Relaxed crystal structures

RbLaAg2Sb2 (P-3m1), relaxed in r2SCAN+rVV10:
{"group": "P-3m1", "cell": {"a": 4.766, "c": 9.226}, "sites": [["Rb", "1a", 0, 0, 0], ["La", "1b", 0, 0, 0.5], ["Ag", "2d", "1/3", "2/3", 0.2836], ["Sb", "2d", "1/3", "2/3", 0.7085]]}

BaAgPb4 (Cmcm), relaxed in r2SCAN+rVV10:
{"group": "Cmcm", "cell": {"a": 4.966, "b": 19.285, "c": 7.592}, "sites": [["Ba", "4c", 0, 0.3795, 0.25], ["Ag", "4c", 0, 0.7171, 0.25], ["Pb", "4a", 0, 0, 0], ["Pb", "4c", 0, 0.567, 0.25], ["Pb", "8f", 0, 0.1829, 0.0444]]}

BaAgPb4 (Cmcm), relaxed in r2SCAN:
{"group": "Cmcm", "cell": {"a": 4.968, "b": 19.514, "c": 7.655}, "sites": [["Ba", "4c", 0, 0.3805, 0.25], ["Ag", "4c", 0, 0.7185, 0.25], ["Pb", "4a", 0, 0, 0], ["Pb", "4c", 0, 0.5688, 0.25], ["Pb", "8f", 0, 0.1828, 0.0457]]}

NaAgSb2 (P21/m), relaxed in r2SCAN+rVV10:
{"group": "P2_1/m", "cell": {"a": 4.82, "b": 4.358, "c": 9.997, "beta": 96.54}, "sites": [["Na", "2e", 0.1683, 0.25, 0.2448], ["Ag", "2e", 0.3018, 0.25, 0.6835], ["Sb", "2e", 0.3119, 0.25, 0.9552], ["Sb", "2e", 0.7513, 0.25, 0.5054]]}

CaNi3AgB (P6/mmm), relaxed in r2SCAN+rVV10:
{"group": "P6/mmm", "cell": {"a": 5.128, "c": 7.049}, "sites": [["Ca", "1a", 0, 0, 0], ["Ca", "1b", 0, 0, 0.5], ["Ni", "6i", 0.5, 0, 0.3122], ["Ag", "2c", "1/3", "2/3", 0], ["B", "2d", "1/3", "2/3", 0.5]]}

NaAgSb2 (Cmcm), relaxed in r2SCAN+rVV10:
{"group": "Cmcm", "cell": {"a": 4.34, "b": 19.644, "c": 5.061}, "sites": [["Na", "4c", 0, 0.1013, 0.25], ["Ag", "4c", 0, 0.3325, 0.25], ["Sb", "4c", 0, 0.4687, 0.25], ["Sb", "4c", 0, 0.7414, 0.25]]}

RbAgSb2 (Cmcm), no spin, relaxed in r2SCAN+rVV10:
{"group": "Cmcm", "cell": {"a": 5.083, "b": 20.016, "c": 4.834}, "sites": [["Rb", "4c", 0, 0.1045, 0.25], ["Ag", "4c", 0, 0.3224, 0.25], ["Sb", "4c", 0, 0.4622, 0.25], ["Sb", "4c", 0, 0.7524, 0.25]]}
